Relaxed point defects in CaN2Be8C3 (P-3m1)

Each is one defect in a periodic cell, named by the atoms that it adds and removes. Nearby atoms may have rearranged, and its site needn't be the most stable one. Unless it was free, the lattice is the bulk crystal's, which may come from another functional.

One N vacancy (Be72C27Ca9N17), relaxed in r2SCAN:
125
Lattice="-9.1928 0 0 4.5964 -7.9612 0 0 0 13.0194" pbc="T T T"
N -1.527 -6.201 1.677
N 1.527 -6.201 1.677
N -6.123 -3.529 1.677
N -3.07 -3.529 1.677
N 0 -3.538 1.67
N -7.65 -0.884 1.677
N -4.596 -0.885 1.67
N -1.543 -0.884 1.677
Be 0 -7.09 2.141
Be -1.53 -4.422 2.144
Be 1.53 -4.422 2.144
Be -6.117 -1.763 2.141
Be -3.076 -1.763 2.141
Be 0 -1.771 2.144
Be -2.886 -7.179 2.192
Be 2.886 -7.179 2.192
Be -4.596 -4.217 2.192
Be -4.596 -6.192 3.339
Be -1.509 -6.172 3.412
Be 1.509 -6.172 3.412
Be -6.157 -3.529 3.412
Be -3.035 -3.529 3.412
Be 0 -3.538 3.395
Be -7.667 -0.914 3.412
Be -4.596 -0.885 3.396
Be -1.526 -0.914 3.412
C -3.068 -7.074 3.995
C 0 -7.075 4.026
C 3.068 -7.074 3.995
C -4.596 -4.428 3.995
C -1.53 -4.421 4.026
C 1.53 -4.421 4.026
C -6.13 -1.77 4.026
C -3.063 -1.77 4.026
C 0 -1.772 4.026
Be -4.596 -7.956 4.634
Be -6.124 -5.31 4.634
Be -3.068 -5.31 4.634
Be -4.596 -2.646 4.644
Be -6.122 -0.004 4.644
Be -3.071 -0.004 4.644
Be 0 -5.297 4.66
Be -1.523 -2.659 4.66
Be 1.523 -2.659 4.66
Be -3.065 -7.076 5.885
Be 0 -7.075 5.892
Be 3.065 -7.076 5.885
Be -4.596 -4.424 5.885
Be -1.536 -4.425 5.894
Be 1.536 -4.425 5.894
Be -6.13 -1.77 5.892
Be -3.063 -1.77 5.892
Be 0 -1.765 5.894
C -4.596 -7.958 6.5
C -1.535 -7.96 6.504
C 1.535 -7.96 6.504
C -6.126 -5.309 6.5
C -3.067 -5.309 6.5
C 0 -5.307 6.511
C -4.596 -2.656 6.504
C -1.532 -2.654 6.511
C 1.532 -2.654 6.511
Be -4.596 -6.192 7.132
Be -1.534 -6.193 7.135
Be 1.534 -6.193 7.135
Be -6.127 -3.539 7.135
Be -3.066 -3.539 7.135
Be 0 -3.538 7.137
Be -7.661 -0.883 7.135
Be -4.596 -0.885 7.134
Be -1.532 -0.883 7.135
Be -4.596 -7.959 8.379
Be -1.534 -7.96 8.379
Be 1.534 -7.96 8.379
Be -6.127 -5.309 8.379
Be -3.066 -5.309 8.379
Be 0 -5.307 8.379
Be -4.596 -2.656 8.379
Be -1.531 -2.654 8.379
Be 1.531 -2.654 8.379
C -4.596 -6.192 8.996
C -1.534 -6.192 8.994
C 1.534 -6.192 8.994
C -6.128 -3.54 8.994
C -3.065 -3.54 8.994
C 0 -3.538 8.998
C -7.662 -0.884 8.994
C -4.596 -0.885 8.991
C -1.531 -0.884 8.994
Be -3.066 -7.075 9.625
Be 0 -7.076 9.62
Be 3.066 -7.075 9.625
Be -4.596 -4.425 9.625
Be -1.532 -4.423 9.623
Be 1.532 -4.423 9.623
Be -6.129 -1.77 9.62
Be -3.063 -1.77 9.62
Be 0 -1.769 9.623
Be -4.596 -6.192 10.884
Be -1.53 -6.191 10.873
Be 1.53 -6.191 10.873
Be -6.13 -3.536 10.873
Be -3.063 -3.536 10.873
Be 0 -3.538 10.877
Be -7.66 -0.887 10.873
Be -4.596 -0.885 10.867
Be -1.533 -0.887 10.873
N 0 -7.076 11.346
N -6.129 -1.769 11.346
N -3.064 -1.769 11.346
N -3.064 -7.077 11.354
N 3.064 -7.077 11.354
N -4.596 -4.423 11.354
N -1.532 -4.423 11.351
N 1.532 -4.423 11.351
N 0 -1.769 11.351
Ca -3.048 -5.298 13
Ca 0 -5.309 13.013
Ca 3.048 -5.298 13
Ca -7.66 -2.653 13.013
Ca -4.596 -2.652 12.992
Ca -1.533 -2.653 13.013
Ca -6.127 -0.001 12.992
Ca -3.066 -0.001 12.992
Ca 0 -0.018 13
